Relaxed crystal structures

Y2Si2O7 (P21/m), relaxed in r2SCAN:
{"group": "P2_1/m", "cell": {"a": 5.039, "b": 8.074, "c": 7.342, "beta": 108.82}, "sites": [["Y", "4f", 0.2296, 0.0079, 0.2521], ["Si", "2e", 0.1532, 0.25, 0.5732], ["Si", "2e", 0.7131, 0.25, 0.1326], ["O", "2e", 0.4279, 0.25, 0.1856], ["O", "2e", 0.9288, 0.25, 0.6872], ["O", "2e", 0.9897, 0.25, 0.3354], ["O", "4f", 0.2173, 0.5847, 0.9663], ["O", "4f", 0.3305, 0.0805, 0.5934]]}
